Relaxed structures from a DFT study of a free-standing (110) film of 12 cation layers cut from zinc blende (F-43m) AlN; indexed on a 4.4 × 4.4 × 4.4 Å cell, bare

They can include metastable forms, forms that only their symmetry keeps from distorting, and reference structures, such as a clean host or a free molecule. Many lattices were held, and may come from another functional. Learned potentials proposed many of the starting structures, and made any amorphous part.

A film (12 Al and 12 N atoms), relaxed in r2SCAN+rVV10:
24
Lattice="3.0847 0 0 0 4.3624 0 0 0 30.9" pbc="T T F"
N 1.574 3.311 6.982
Al 0.032 4.18 7.157
N 0.032 1.103 8.501
Al 1.574 2.178 8.46
N 1.575 3.265 10.047
Al 0.032 4.359 10.064
N 0.032 1.09 11.595
Al 1.575 2.181 11.59
N 1.575 3.27 13.136
Al 0.033 4.36 13.138
N 0.033 1.089 14.679
Al 1.575 2.18 14.678
N 1.576 3.27 16.221
Al 0.033 4.361 16.222
N 0.034 1.089 17.764
Al 1.576 2.179 17.762
Al 0.034 0 19.31
N 1.576 3.271 19.305
Al 1.577 2.177 20.836
N 0.034 1.084 20.853
N 1.577 3.284 22.399
Al 0.034 4.359 22.439
Al 1.577 1.998 23.743
N 0.034 1.129 23.918
